Relaxed structures from a DFT study of the hcp Ru(0001) / 4 atomic planes of rock-salt ZrN(001) / hcp Ru(0001) junction

They can include metastable forms and reference structures, such as a clean host or a free molecule. Learned potentials proposed many of the starting structures, and made any amorphous part.

The stack (N12Ru50Zr12), relaxed in r2SCAN under constraints:
74
Lattice="4.6513 0 0 -2.3257 6.8002 0 0 0 43" pbc="T T F"
Ru 3.099 0 6.5
Ru 0.773 1.36 6.5
Ru 3.099 2.72 6.5
Ru 0.773 4.08 6.5
Ru -1.553 5.44 6.5
Ru 0.002 0 8.632
Ru 2.328 1.36 8.632
Ru 0.002 2.72 8.632
Ru 2.328 4.08 8.632
Ru 0.002 5.44 8.632
Ru 3.097 2.696 10.748
Ru -1.554 5.468 10.748
Ru 3.112 0.022 10.771
Ru 0.786 1.342 10.771
Ru 0.759 4.082 10.753
Ru 2.336 4.082 12.779
Ru -0.006 2.675 12.867
Ru -0.005 5.488 12.867
Ru 4.639 0.022 12.997
Ru 2.313 1.341 12.997
Ru 0.773 4.081 14.803
Ru 3.09 2.795 14.928
Ru -1.561 5.368 14.928
Ru 0.757 1.459 15.247
Ru 0.757 6.704 15.243
Zr 3.045 1.809 17.435
Zr 0.717 4.079 17.364
Zr -1.606 6.348 17.435
N 0.732 1.805 17.556
N 0.733 6.352 17.556
N 3.06 4.079 17.653
N 0.728 4.079 19.745
Zr 0.728 1.82 19.83
N 3.054 1.808 19.759
Zr 3.056 4.079 19.824
Zr 0.728 6.339 19.83
N -1.596 6.35 19.76
Zr 3.051 1.821 22.111
Zr 0.727 4.08 22.118
Zr -1.601 6.34 22.111
N 0.725 1.809 22.181
N 3.051 4.08 22.196
N 0.726 6.351 22.181
N 0.729 4.082 24.288
N 3.052 1.807 24.383
N -1.599 6.353 24.386
Zr 0.713 1.811 24.506
Zr 0.713 6.35 24.505
Zr 3.036 4.083 24.577
Ru 3.081 1.444 26.702
Ru -1.57 6.689 26.69
Ru 0.764 2.775 27.017
Ru 0.764 5.348 27.009
Ru 3.098 4.062 27.137
Ru 2.313 0.003 28.941
Ru -0.014 1.322 28.947
Ru 2.32 2.658 29.076
Ru 2.32 5.47 29.071
Ru 0.01 4.065 29.162
Ru 0.786 0.003 31.17
Ru 3.111 1.324 31.17
Ru 0.771 2.678 31.193
Ru 3.085 4.065 31.188
Ru 0.772 5.45 31.192
Ru 0.002 1.343 33.309
Ru 2.328 2.703 33.309
Ru 0.002 4.063 33.309
Ru 2.328 5.423 33.309
Ru 0.002 6.783 33.309
Ru 3.098 1.343 35.44
Ru 0.773 2.703 35.44
Ru 3.098 4.063 35.44
Ru 0.773 5.423 35.44
Ru -1.553 6.783 35.44

The stack (N12Ru50Zr12), relaxed in r2SCAN under constraints:
74
Lattice="4.6513 0 0 -2.3257 6.8002 0 0 0 43" pbc="T T F"
Ru 3.099 0 6.5
Ru 0.773 1.36 6.5
Ru 3.099 2.72 6.5
Ru 0.773 4.08 6.5
Ru -1.553 5.44 6.5
Ru 0.002 0 8.632
Ru 2.328 1.36 8.632
Ru 0.002 2.72 8.632
Ru 2.328 4.08 8.632
Ru 0.002 5.44 8.632
Ru 3.098 0.027 10.749
Ru 0.771 4.056 10.748
Ru 0.787 1.381 10.772
Ru 3.111 2.701 10.771
Ru -1.566 5.442 10.753
Ru 0.01 5.442 12.78
Ru -0.005 0.048 12.87
Ru 2.321 4.035 12.866
Ru 2.314 1.381 12.999
Ru -0.012 2.699 12.995
Ru -1.553 5.44 14.805
Ru 0.764 4.152 14.925
Ru 0.766 6.727 14.932
Ru 3.084 2.822 15.243
Ru 0.757 1.266 15.253
Zr 3.057 0.926 17.436
Zr 0.731 3.186 17.436
Zr -1.592 5.459 17.365
N 0.743 0.929 17.556
N 3.067 3.184 17.558
N 0.746 5.458 17.654
N -1.587 5.457 19.746
Zr 0.74 0.916 19.833
N 3.066 0.928 19.76
N 0.74 3.186 19.76
Zr 3.065 3.198 19.833
Zr 0.738 5.457 19.825
Zr 3.061 0.915 22.112
Zr 0.735 3.198 22.111
Zr -1.589 5.457 22.119
N 0.735 0.928 22.184
N 3.06 3.185 22.185
N 0.735 5.457 22.199
N -1.596 5.457 24.291
N 3.059 0.931 24.387
N 0.732 3.186 24.388
Zr 0.744 0.928 24.509
Zr 3.069 3.189 24.509
Zr 0.741 5.457 24.579
Ru 3.042 1.289 26.699
Ru 0.718 2.845 26.695
Ru 3.034 4.182 27.014
Ru -1.616 6.757 27.019
Ru 0.702 5.469 27.14
Ru 1.487 1.41 28.949
Ru -0.839 2.728 28.947
Ru 3.805 0.074 29.078
Ru 1.48 4.062 29.076
Ru -0.861 5.468 29.165
Ru 0.704 0.053 31.197
Ru 3.015 1.408 31.173
Ru 0.689 2.728 31.173
Ru 3.029 4.082 31.196
Ru 0.716 5.467 31.192
Ru 3.799 0.029 33.313
Ru 1.474 1.389 33.313
Ru -0.852 2.749 33.313
Ru 1.474 4.109 33.313
Ru -0.852 5.469 33.313
Ru 0.703 0.029 35.445
Ru 3.029 1.389 35.445
Ru 0.703 2.749 35.445
Ru 3.029 4.109 35.445
Ru 0.703 5.469 35.445

The stack (N12Ru50Zr12), relaxed in r2SCAN under constraints:
74
Lattice="4.6513 0 0 -2.3257 6.8002 0 0 0 43" pbc="T T F"
Ru 3.099 0 6.5
Ru 0.773 1.36 6.5
Ru 3.099 2.72 6.5
Ru 0.773 4.08 6.5
Ru -1.553 5.44 6.5
Ru 0.002 0 8.632
Ru 2.328 1.36 8.632
Ru 0.002 2.72 8.632
Ru 2.328 4.08 8.632
Ru 0.002 5.44 8.632
Ru 3.099 0.027 10.748
Ru 0.773 4.055 10.748
Ru 0.787 1.381 10.772
Ru 3.112 2.702 10.771
Ru -1.565 5.442 10.754
Ru 0.012 5.441 12.78
Ru -0.003 0.048 12.868
Ru 2.322 4.036 12.869
Ru 2.314 1.382 12.996
Ru -0.011 2.699 12.996
Ru -1.551 5.443 14.807
Ru 0.766 4.152 14.928
Ru 0.767 6.726 14.927
Ru 3.084 2.823 15.241
Ru 0.757 1.265 15.254
Zr 3.047 0.917 17.428
Zr 0.721 3.18 17.438
Zr -1.607 5.447 17.369
N 0.733 0.921 17.55
N 3.058 3.175 17.559
N 0.736 5.449 17.664
N 3.057 0.919 19.744
Zr 0.728 0.909 19.823
N 0.73 3.182 19.764
Zr 3.056 3.189 19.834
N -1.596 5.447 19.77
Zr 0.731 5.45 19.832
Zr 3.052 0.915 22.115
Zr 0.728 3.177 22.113
Zr -1.596 5.457 22.124
N 0.728 0.918 22.177
N 3.053 3.183 22.184
N 0.727 5.447 22.203
N 3.047 0.915 24.283
N 0.724 3.19 24.388
N -1.601 5.444 24.397
Zr 3.061 3.185 24.509
Zr 0.736 5.447 24.519
Zr 0.738 0.917 24.578
Ru 0.7 3.539 26.704
Ru -1.625 5.098 26.694
Ru 3.018 2.209 27.019
Ru 0.692 6.436 27.021
Ru 0.684 0.919 27.14
Ru -0.857 3.662 28.95
Ru 1.469 4.98 28.951
Ru 1.462 2.326 29.078
Ru -0.864 6.314 29.079
Ru 3.772 0.921 29.167
Ru 0.697 0.92 31.193
Ru 3.01 2.307 31.198
Ru 0.671 3.66 31.175
Ru -1.655 4.98 31.175
Ru 0.685 6.335 31.198
Ru 3.78 0.922 33.315
Ru 1.455 2.282 33.315
Ru -0.871 3.642 33.315
Ru 1.455 5.002 33.315
Ru -0.871 6.362 33.315
Ru 0.684 0.922 35.447
Ru 3.01 2.282 35.447
Ru 0.684 3.642 35.447
Ru -1.641 5.002 35.447
Ru 0.684 6.362 35.447

The stack (N12Ru48Zr12), relaxed in r2SCAN under constraints:
72
Lattice="4.6513 0 0 -2.3257 6.8002 0 0 0 43" pbc="T T F"
Ru 3.099 0 6.5
Ru 0.773 1.36 6.5
Ru 3.099 2.72 6.5
Ru 0.773 4.08 6.5
Ru -1.553 5.44 6.5
Ru 0.002 0 8.632
Ru 2.328 1.36 8.632
Ru 0.002 2.72 8.632
Ru 2.328 4.08 8.632
Ru 0.002 5.44 8.632
Ru 3.098 2.748 10.748
Ru 0.772 6.776 10.748
Ru 0.76 1.362 10.754
Ru 0.787 4.101 10.771
Ru -1.539 5.422 10.771
Ru 2.337 1.362 12.78
Ru -0.004 2.768 12.868
Ru 2.321 6.755 12.867
Ru 2.314 4.102 12.995
Ru -0.012 5.42 12.994
Ru 0.772 1.361 14.807
Ru 3.09 0.074 14.926
Ru 3.091 2.648 14.927
Ru 0.756 3.983 15.247
Ru -1.569 5.539 15.251
Zr 0.708 1.361 17.361
Zr 3.036 3.63 17.435
Zr 0.71 5.893 17.436
N 0.724 3.632 17.552
N -1.602 5.89 17.552
N 3.052 1.361 17.662
N 0.717 1.361 19.771
Zr 3.042 1.361 19.822
Zr 0.72 3.622 19.818
N 3.047 3.632 19.763
Zr -1.606 5.9 19.818
N 0.721 5.891 19.763
Zr 0.722 1.361 22.119
Zr 3.042 3.624 22.112
Zr 0.717 5.898 22.111
N 3.051 1.361 22.2
N 0.715 3.629 22.173
N -1.611 5.893 22.172
N 0.709 1.361 24.267
N 3.059 3.627 24.284
N 0.733 5.895 24.283
Zr 0.703 3.621 24.532
Zr -1.621 5.902 24.533
Zr 3.078 1.361 24.552
Ru 0.925 1.361 26.31
Ru 2.985 3.716 26.349
Ru 0.666 5.805 26.348
Ru 2.011 0.064 28.44
Ru 2.013 2.637 28.44
Ru -0.267 4.064 28.416
Ru 2.058 5.435 28.418
Ru -0.3 1.346 28.481
Ru 2.777 1.349 30.586
Ru 0.456 2.717 30.55
Ru 2.803 4.075 30.552
Ru 0.477 5.424 30.551
Ru -1.87 6.782 30.551
Ru -0.309 1.348 32.678
Ru 2.016 2.708 32.678
Ru -0.309 4.069 32.678
Ru 2.016 5.429 32.678
Ru -0.309 6.789 32.678
Ru 2.787 1.348 34.81
Ru 0.461 2.708 34.81
Ru 2.787 4.069 34.81
Ru 0.461 5.429 34.81
Ru -1.865 6.789 34.81

The stack (N12Ru48Zr12), relaxed in r2SCAN under constraints:
72
Lattice="4.6513 0 0 -2.3257 6.8002 0 0 0 43" pbc="T T F"
Ru 3.099 0 6.5
Ru 0.773 1.36 6.5
Ru 3.099 2.72 6.5
Ru 0.773 4.08 6.5
Ru -1.553 5.44 6.5
Ru 0.002 0 8.632
Ru 2.328 1.36 8.632
Ru 0.002 2.72 8.632
Ru 2.328 4.08 8.632
Ru 0.002 5.44 8.632
Ru 0.765 4.074 10.726
Ru -1.561 5.447 10.727
Ru 3.096 0.011 10.778
Ru 0.787 1.362 10.772
Ru 3.096 2.711 10.778
Ru 2.293 4.171 12.825
Ru -0.033 5.349 12.824
Ru 0.052 2.75 12.871
Ru -2.273 6.772 12.87
Ru 2.336 1.362 12.95
Ru 3.237 3.34 14.93
Ru 0.908 6.19 14.926
Ru 0.806 1.363 14.965
Zr 0.818 3.641 16.721
Zr -1.507 5.88 16.714
Zr 3.119 1.363 16.82
N 0.831 1.361 17.022
N 3.155 3.641 16.987
N 0.831 5.882 16.98
N 3.142 1.363 19.137
N 0.819 3.629 19.094
N -1.506 5.892 19.075
Zr 0.811 1.361 19.181
Zr 3.146 3.639 19.165
Zr 0.819 5.885 19.155
N 0.815 1.364 21.524
Zr 3.141 1.355 21.468
Zr 0.814 3.637 21.46
N 3.138 3.625 21.516
Zr -1.513 5.894 21.459
N 0.813 5.897 21.508
N -1.515 5.892 23.618
N 3.137 1.365 23.733
N 0.811 3.623 23.728
Zr 0.826 1.362 23.848
Zr 3.152 3.626 23.848
Zr 0.828 5.892 23.922
Ru 3.099 1.709 26.016
Ru 0.775 3.269 26.042
Ru 0.763 0.372 26.356
Ru -1.561 4.6 26.356
Ru 0.756 5.889 26.475
Ru 1.542 1.828 28.287
Ru -0.784 3.145 28.288
Ru 3.86 0.494 28.415
Ru 1.534 4.48 28.413
Ru -0.807 5.887 28.503
Ru 0.757 0.473 30.535
Ru 3.068 1.827 30.51
Ru 0.743 3.147 30.513
Ru 3.083 4.5 30.534
Ru 0.77 5.887 30.529
Ru 3.853 0.448 32.651
Ru 1.528 1.808 32.651
Ru -0.798 3.168 32.651
Ru 1.528 4.528 32.651
Ru -0.798 5.888 32.651
Ru 0.757 0.448 34.783
Ru 3.083 1.808 34.783
Ru 0.757 3.168 34.783
Ru 3.083 4.528 34.783
Ru 0.757 5.888 34.783

The stack (N12Ru49Zr12), relaxed in r2SCAN under constraints:
73
Lattice="4.6513 0 0 -2.3257 6.8002 0 0 0 43" pbc="T T F"
Ru 3.099 0 6.5
Ru 0.773 1.36 6.5
Ru 3.099 2.72 6.5
Ru 0.773 4.08 6.5
Ru -1.553 5.44 6.5
Ru 0.002 0 8.632
Ru 2.328 1.36 8.632
Ru 0.002 2.72 8.632
Ru 2.328 4.08 8.632
Ru 0.002 5.44 8.632
Ru 3.098 0.028 10.748
Ru 0.772 4.055 10.748
Ru 0.787 1.381 10.771
Ru 3.112 2.701 10.771
Ru -1.566 5.442 10.754
Ru 0.013 5.442 12.781
Ru -0.005 0.048 12.869
Ru 2.321 4.034 12.866
Ru 2.312 1.381 12.998
Ru -0.014 2.699 12.994
Ru -1.555 5.44 14.807
Ru 0.764 4.151 14.925
Ru 0.764 6.728 14.931
Ru 0.755 1.267 15.25
Ru 3.081 2.818 15.244
Zr -1.623 5.453 17.347
Zr 3.032 0.922 17.436
Zr 0.707 3.181 17.436
N 0.72 0.922 17.557
N 3.046 3.18 17.558
N 0.721 5.453 17.68
Zr 0.716 0.897 19.829
N 3.043 0.923 19.767
N 0.717 3.182 19.767
Zr 3.042 3.207 19.828
N -1.61 5.452 19.793
Zr 0.717 5.452 19.825
N 0.71 0.922 22.126
Zr 3.04 0.882 22.102
Zr 0.715 3.222 22.102
N 3.035 3.182 22.126
Zr -1.611 5.452 22.158
N 0.714 5.452 22.254
N 3.022 0.893 24.318
N 0.695 3.212 24.318
Zr 0.721 0.957 24.381
Zr 3.047 3.148 24.381
N -1.626 5.452 24.485
Zr 0.736 5.452 24.796
Ru 2.965 1.191 26.459
Ru 0.64 2.914 26.459
Ru 2.978 4.267 26.671
Ru -1.674 6.641 26.672
Ru 1.438 1.396 28.578
Ru -0.887 2.711 28.578
Ru 1.382 4.122 28.707
Ru 1.382 6.786 28.707
Ru -0.835 5.454 28.8
Ru 0.66 0.038 30.811
Ru 2.983 1.385 30.799
Ru 0.658 2.722 30.799
Ru 2.985 4.069 30.811
Ru 0.679 5.454 30.827
Ru 3.756 0.015 32.931
Ru 1.43 1.375 32.931
Ru -0.895 2.735 32.931
Ru 1.43 4.095 32.931
Ru -0.895 5.455 32.931
Ru 0.66 0.015 35.063
Ru 2.985 1.375 35.063
Ru 0.66 2.735 35.063
Ru 2.985 4.095 35.063
Ru 0.66 5.455 35.063

One of the parted halves (N12Ru25Zr12), relaxed in r2SCAN with the first 10 atoms held:
49
Lattice="4.6513 0 0 -2.3257 6.8002 0 0 0 43" pbc="T T F"
Ru 3.099 0 6.5
Ru 0.773 1.36 6.5
Ru 3.099 2.72 6.5
Ru 0.773 4.08 6.5
Ru -1.553 5.44 6.5
Ru 0.002 0 8.632
Ru 2.328 1.36 8.632
Ru 0.002 2.72 8.632
Ru 2.328 4.08 8.632
Ru 0.002 5.44 8.632
Ru 3.097 0.029 10.748
Ru 0.771 4.055 10.747
Ru 0.786 1.382 10.772
Ru 3.111 2.702 10.772
Ru -1.568 5.442 10.754
Ru 0.008 5.443 12.779
Ru -0.008 0.051 12.868
Ru 2.318 4.034 12.866
Ru 2.31 1.385 13
Ru -0.016 2.699 12.997
Ru -1.559 5.443 14.804
Ru 0.76 4.154 14.924
Ru 0.76 6.73 14.929
Ru 0.751 1.265 15.265
Ru 3.077 2.826 15.26
Zr 3.051 0.924 17.424
Zr 0.725 3.187 17.423
Zr -1.599 5.457 17.355
N 0.736 0.929 17.579
N 3.061 3.181 17.579
N 0.742 5.457 17.694
Zr 0.731 0.917 19.849
N 3.057 0.927 19.752
N 0.731 3.186 19.752
Zr 3.057 3.196 19.849
N -1.595 5.456 19.761
Zr 0.732 5.456 19.85
N 0.729 0.923 22.128
Zr 3.054 0.923 22.106
Zr 0.729 3.192 22.106
N 3.054 3.191 22.127
Zr -1.596 5.457 22.115
N 0.728 5.458 22.156
Zr 0.728 0.926 24.281
Zr 3.054 3.189 24.281
Zr 0.729 5.458 24.299
N 3.055 0.923 24.464
N 0.73 3.192 24.464
N -1.597 5.458 24.469

One of the parted halves (Ru25), relaxed in r2SCAN with the first 10 atoms held:
25
Lattice="4.6513 0 0 -2.3257 6.8002 0 0 0 43" pbc="T T F"
Ru 3.78 0.922 33.315
Ru 1.455 2.282 33.315
Ru -0.871 3.642 33.315
Ru 1.455 5.002 33.315
Ru -0.871 6.362 33.315
Ru 0.684 0.922 35.447
Ru 3.01 2.282 35.447
Ru 0.684 3.642 35.447
Ru -1.641 5.002 35.447
Ru 0.684 6.362 35.447
Ru 0.688 0.92 26.984
Ru 3.013 2.28 26.984
Ru 0.688 3.64 26.984
Ru -1.638 5 26.984
Ru 0.687 6.36 26.984
Ru 3.781 0.921 29.035
Ru 1.456 2.282 29.035
Ru -0.87 3.641 29.035
Ru 1.456 5.001 29.035
Ru -0.87 6.361 29.035
Ru 0.685 0.92 31.183
Ru 3.01 2.28 31.183
Ru 0.685 3.64 31.183
Ru -1.641 5 31.183
Ru 0.685 6.36 31.183
